Relaxed structures: P-31m CaSb2O6(10-12) on I-4 ZnGa2S4(100)

1 cell of CaSb2O6(10-12) on 1 of ZnGa2S4(100), with [1-210] along [010]; the film is strained by +0.5% and −0.4% in the plane and +0.1% along its normal. The learned potential PET-MAD placed the film on the substrate, for up to three pairs of terminations. DFT then relaxed up to 6 Å on each side of the interface, with the rest of the substrate held and the rest of the film rigid, and the same atoms of each slab alone.

The strained slab of P-31m CaSb2O6(10-12) alone (9 Ca, 54 O and 18 Sb atoms), relaxed in r2SCAN+rVV10:
81
Lattice="5.2788 0 0 0 10.3367 0 0 0 33.6" pbc="T T F"
O 0.109 8.232 7.003
O 4.454 4.88 7.149
Sb 5.233 6.442 7.766
O 3.267 10.063 7.782
Ca 4.846 2.885 8.162
O 0.584 0.703 8.321
O 1.623 5.983 8.383
Sb 4.862 9.3 8.623
O 2.895 2.213 9.173
O 4.243 7.426 9.151
Sb 2.252 0.3 9.361
O 1.262 8.947 9.663
O 0.581 3.606 10.077
Ca 2.296 6.858 10.292
O 3.92 9.998 10.274
O 3.267 4.644 10.642
Sb 2.266 2.941 10.926
O 1.566 1.092 11.078
O 0.336 6.099 11.484
Sb 4.907 4.252 11.704
O 3.93 2.529 11.952
O 3.269 7.596 12.288
Ca 4.906 0.389 12.352
O 1.303 3.581 12.55
O 0.617 8.628 12.857
Sb 4.921 6.914 13.155
O 4.226 5.058 13.383
O 2.977 10.086 13.657
Sb 2.281 8.231 13.884
O 1.307 6.518 14.184
O 0.613 1.203 14.465
Ca 2.281 4.391 14.616
O 3.949 7.578 14.764
O 3.256 2.265 15.046
Sb 2.281 0.551 15.345
O 1.587 9.032 15.572
O 0.337 3.722 15.847
Sb 4.921 1.868 16.073
O 3.947 0.155 16.373
O 3.252 5.176 16.655
Ca 4.92 8.364 16.805
O 1.31 1.215 16.953
O 0.617 6.238 17.236
Sb 4.921 4.524 17.534
O 4.226 2.668 17.762
O 2.977 7.696 18.036
Sb 2.281 5.841 18.263
O 1.307 4.128 18.563
O 0.613 9.15 18.844
Ca 2.281 2.001 18.995
O 3.949 5.189 19.143
O 3.256 10.211 19.425
Sb 2.281 8.498 19.724
O 1.587 6.642 19.951
O 0.337 1.333 20.226
Sb 4.921 9.814 20.453
O 3.947 8.102 20.753
O 3.252 2.786 21.034
Ca 4.938 6.003 21.25
O 1.296 9.136 21.323
O 0.625 3.861 21.648
Sb 4.93 2.134 21.901
O 4.222 0.287 22.128
O 3.001 5.298 22.523
Sb 2.294 3.447 22.666
O 1.294 1.743 22.96
O 0.638 6.725 23.336
Ca 2.267 9.865 23.324
O 3.977 2.786 23.521
O 3.3 7.783 23.948
Sb 2.309 6.087 24.247
O 1.666 4.173 24.426
O 0.322 9.305 24.464
Sb 4.977 7.43 24.995
O 2.935 0.424 25.227
O 3.98 5.682 25.286
Ca 4.994 3.515 25.42
O 1.297 6.661 25.834
Sb 4.61 10.299 25.84
O 0.113 1.532 26.453
O 4.45 8.508 26.61
